Relaxed surfaces of GaO3Al (P21/m)

Miller indices refer to the conventional cell with roughly a = 12.1 Å, b = 3.0 Å, c = 5.7 Å, beta = 103.9°. A slab's termination, or an adsorbate's site, needn't be the most stable one. Unless it was free, the lattice is the bulk crystal's, which may come from another functional.

A (100) slab (4 Al, 4 Ga and 12 O atoms), relaxed in r2SCAN:
20
Lattice="2.9716 0 0 0 5.71 0 0 0 23.8105" pbc="T T F"
O 0.743 2.334 7.008
O 0.743 4.822 7.031
Ga 2.229 3.575 7.308
Ga 0.743 0.729 7.919
O 2.229 0.746 9.003
O 2.229 3.551 9.223
Al 0.743 3.583 10.175
Al 2.229 0.647 10.857
O 0.743 5.175 10.931
O 0.743 2.004 11.034
O 2.229 0.817 12.776
O 2.229 3.356 12.879
Al 0.743 2.175 12.953
Al 2.229 4.948 13.636
O 0.743 4.981 14.587
O 0.743 2.075 14.808
Ga 2.229 2.093 15.892
Ga 0.743 4.957 16.502
O 2.229 0.488 16.803
O 2.229 3.709 16.779

A (100) slab with F added as an adsorbate (8 Al, 1 F, 8 Ga and 24 O atoms, net moment 1 μB), relaxed in r2SCAN with the first 26 atoms held:
41
Lattice="-5.9432 0 0 -2.9716 -5.71 0 0 0 23.8105" pbc="T T F"
O -5.2 -3.377 5.758
O -2.229 -3.377 5.758
O -5.2 -0.888 5.781
O -2.229 -0.888 5.781
Ga -6.686 -2.136 6.058
Ga -3.714 -2.136 6.058
Ga -8.172 -4.981 6.669
Ga -5.2 -4.981 6.669
O -6.686 -4.964 7.753
O -3.714 -4.964 7.753
O -6.686 -2.159 7.973
O -3.714 -2.159 7.973
Al -5.2 -2.127 8.925
Al -2.229 -2.127 8.925
Al -6.686 -5.063 9.607
Al -3.714 -5.063 9.607
O -5.2 -0.535 9.681
O -2.229 -0.535 9.681
O -5.2 -3.706 9.784
O -2.229 -3.706 9.784
O -6.686 -4.893 11.526
O -3.714 -4.893 11.526
O -6.686 -2.354 11.629
O -3.714 -2.354 11.629
Al -5.2 -3.535 11.703
Al -2.229 -3.535 11.703
Al -3.713 -0.759 12.403
Al -0.743 -0.759 12.403
O -5.2 -0.742 13.332
O -2.228 -0.724 13.361
O -5.2 -3.697 13.543
O -2.229 -3.635 13.545
Ga -6.691 -3.642 14.645
Ga -3.71 -3.642 14.645
Ga -5.2 -0.774 15.257
O -6.712 -5.242 15.531
O -3.689 -5.243 15.531
O -6.659 -2.025 15.495
O -3.742 -2.025 15.496
Ga -2.229 -0.78 15.84
F -2.228 -0.824 17.605

A (100) slab with F added as an adsorbate (8 Al, 1 F, 8 Ga and 24 O atoms, net moment 1 μB), relaxed in r2SCAN with the first 26 atoms held:
41
Lattice="-5.9432 0 0 -2.9716 -5.71 0 0 0 23.8105" pbc="T T F"
O -5.2 -3.377 5.758
O -2.229 -3.377 5.758
O -5.2 -0.888 5.781
O -2.229 -0.888 5.781
Ga -6.686 -2.136 6.058
Ga -3.714 -2.136 6.058
Ga -8.172 -4.981 6.669
Ga -5.2 -4.981 6.669
O -6.686 -4.964 7.753
O -3.714 -4.964 7.753
O -6.686 -2.159 7.973
O -3.714 -2.159 7.973
Al -5.2 -2.127 8.925
Al -2.229 -2.127 8.925
Al -6.686 -5.063 9.607
Al -3.714 -5.063 9.607
O -5.2 -0.535 9.681
O -2.229 -0.535 9.681
O -5.2 -3.706 9.784
O -2.229 -3.706 9.784
O -6.686 -4.893 11.526
O -3.714 -4.893 11.526
O -6.686 -2.354 11.629
O -3.714 -2.354 11.629
Al -5.2 -3.535 11.703
Al -2.229 -3.535 11.703
Al -3.714 -0.762 12.374
Al -0.743 -0.762 12.374
O -5.201 -0.747 13.319
O -2.229 -0.707 13.318
O -5.2 -3.637 13.535
O -2.229 -3.633 13.595
Ga -6.644 -3.62 14.695
Ga -3.756 -3.62 14.695
Ga -5.201 -0.821 15.231
Ga -2.229 -0.692 15.231
O -6.748 -5.286 15.513
O -3.652 -5.286 15.513
O -6.749 -1.942 15.483
O -3.653 -1.942 15.483
F -5.2 -3.609 16.187

A (100) slab (8 Al, 8 Ga and 24 O atoms), relaxed in r2SCAN with the first 26 atoms held:
40
Lattice="-5.9432 0 0 -2.9716 -5.71 0 0 0 23.8105" pbc="T T F"
O -5.2 -3.377 5.758
O -2.229 -3.377 5.758
O -5.2 -0.888 5.781
O -2.229 -0.888 5.781
Ga -6.686 -2.136 6.058
Ga -3.714 -2.136 6.058
Ga -8.172 -4.981 6.669
Ga -5.2 -4.981 6.669
O -6.686 -4.964 7.753
O -3.714 -4.964 7.753
O -6.686 -2.159 7.973
O -3.714 -2.159 7.973
Al -5.2 -2.127 8.925
Al -2.229 -2.127 8.925
Al -6.686 -5.063 9.607
Al -3.714 -5.063 9.607
O -5.2 -0.535 9.681
O -2.229 -0.535 9.681
O -5.2 -3.706 9.784
O -2.229 -3.706 9.784
O -6.686 -4.893 11.526
O -3.714 -4.893 11.526
O -6.686 -2.354 11.629
O -3.714 -2.354 11.629
Al -5.2 -3.535 11.703
Al -2.229 -3.535 11.703
Al -3.714 -0.762 12.388
Al -0.742 -0.762 12.387
O -5.2 -0.73 13.339
O -2.228 -0.731 13.338
O -5.2 -3.639 13.558
O -2.229 -3.639 13.558
Ga -6.686 -3.619 14.641
Ga -3.715 -3.619 14.641
Ga -5.2 -0.754 15.255
Ga -2.229 -0.754 15.253
O -6.686 -2.003 15.529
O -3.715 -2.003 15.529
O -6.686 -5.223 15.555
O -3.715 -5.224 15.555

A (100) slab with F added as an adsorbate (8 Al, 1 F, 8 Ga and 24 O atoms, net moment 1 μB), relaxed in HSE06+D4 with the first 26 atoms held:
41
Lattice="-5.9432 0 0 -2.9716 -5.71 0 0 0 23.8105" pbc="T T F"
O -5.2 -3.377 5.758
O -2.229 -3.377 5.758
O -5.2 -0.888 5.781
O -2.229 -0.888 5.781
Ga -6.686 -2.136 6.058
Ga -3.714 -2.136 6.058
Ga -8.172 -4.981 6.669
Ga -5.2 -4.981 6.669
O -6.686 -4.964 7.753
O -3.714 -4.964 7.753
O -6.686 -2.159 7.973
O -3.714 -2.159 7.973
Al -5.2 -2.127 8.925
Al -2.229 -2.127 8.925
Al -6.686 -5.063 9.607
Al -3.714 -5.063 9.607
O -5.2 -0.535 9.681
O -2.229 -0.535 9.681
O -5.2 -3.706 9.784
O -2.229 -3.706 9.784
O -6.686 -4.893 11.526
O -3.714 -4.893 11.526
O -6.686 -2.354 11.629
O -3.714 -2.354 11.629
Al -5.2 -3.535 11.703
Al -2.229 -3.535 11.703
Al -3.752 -0.758 12.358
Al -0.706 -0.758 12.358
O -5.2 -0.739 13.295
O -2.229 -0.696 13.3
O -5.2 -3.784 13.518
O -2.229 -3.605 13.524
Ga -6.691 -3.66 14.645
Ga -3.709 -3.66 14.646
Ga -5.2 -0.784 15.25
O -6.664 -2.026 15.429
O -3.736 -2.026 15.429
O -6.708 -5.263 15.491
O -3.693 -5.263 15.491
Ga -2.229 -0.793 15.9
F -2.229 -0.855 17.642

A (100) slab with F added as an adsorbate (8 Al, 1 F, 8 Ga and 24 O atoms, net moment 1 μB), relaxed in HSE06+D4 with the first 26 atoms held:
41
Lattice="-5.9432 0 0 -2.9716 -5.71 0 0 0 23.8105" pbc="T T F"
O -5.2 -3.377 5.758
O -2.229 -3.377 5.758
O -5.2 -0.888 5.781
O -2.229 -0.888 5.781
Ga -6.686 -2.136 6.058
Ga -3.714 -2.136 6.058
Ga -8.172 -4.981 6.669
Ga -5.2 -4.981 6.669
O -6.686 -4.964 7.753
O -3.714 -4.964 7.753
O -6.686 -2.159 7.973
O -3.714 -2.159 7.973
Al -5.2 -2.127 8.925
Al -2.229 -2.127 8.925
Al -6.686 -5.063 9.607
Al -3.714 -5.063 9.607
O -5.2 -0.535 9.681
O -2.229 -0.535 9.681
O -5.2 -3.706 9.784
O -2.229 -3.706 9.784
O -6.686 -4.893 11.526
O -3.714 -4.893 11.526
O -6.686 -2.354 11.629
O -3.714 -2.354 11.629
Al -5.2 -3.535 11.703
Al -2.229 -3.535 11.703
Al -3.699 -0.768 12.381
Al -0.758 -0.76 12.39
O -5.197 -0.719 13.307
O -2.231 -0.727 13.364
O -5.197 -3.646 13.527
O -2.234 -3.643 13.534
Ga -6.684 -3.714 14.553
Ga -3.718 -3.606 14.612
Ga -5.161 -0.698 15.207
O -6.602 -2.043 15.366
O -3.755 -1.983 15.429
Ga -2.244 -0.733 15.363
O -3.682 -5.228 15.465
O -6.684 -5.202 15.574
F -1.654 -1.467 17.051

A (100) slab (8 Al, 8 Ga and 24 O atoms), relaxed in HSE06+D4 with the first 26 atoms held:
40
Lattice="-5.9432 0 0 -2.9716 -5.71 0 0 0 23.8105" pbc="T T F"
O -5.2 -3.377 5.758
O -2.229 -3.377 5.758
O -5.2 -0.888 5.781
O -2.229 -0.888 5.781
Ga -6.686 -2.136 6.058
Ga -3.714 -2.136 6.058
Ga -8.172 -4.981 6.669
Ga -5.2 -4.981 6.669
O -6.686 -4.964 7.753
O -3.714 -4.964 7.753
O -6.686 -2.159 7.973
O -3.714 -2.159 7.973
Al -5.2 -2.127 8.925
Al -2.229 -2.127 8.925
Al -6.686 -5.063 9.607
Al -3.714 -5.063 9.607
O -5.2 -0.535 9.681
O -2.229 -0.535 9.681
O -5.2 -3.706 9.784
O -2.229 -3.706 9.784
O -6.686 -4.893 11.526
O -3.714 -4.893 11.526
O -6.686 -2.354 11.629
O -3.714 -2.354 11.629
Al -5.2 -3.535 11.703
Al -2.229 -3.535 11.703
Al -3.714 -0.763 12.368
Al -0.743 -0.763 12.368
O -5.2 -0.73 13.31
O -2.229 -0.73 13.31
O -5.2 -3.636 13.544
O -2.229 -3.636 13.544
Ga -6.686 -3.617 14.615
Ga -3.714 -3.617 14.615
Ga -5.2 -0.753 15.216
Ga -2.229 -0.753 15.216
O -6.686 -5.225 15.515
O -3.714 -5.225 15.515
O -6.686 -1.998 15.491
O -3.714 -1.998 15.491
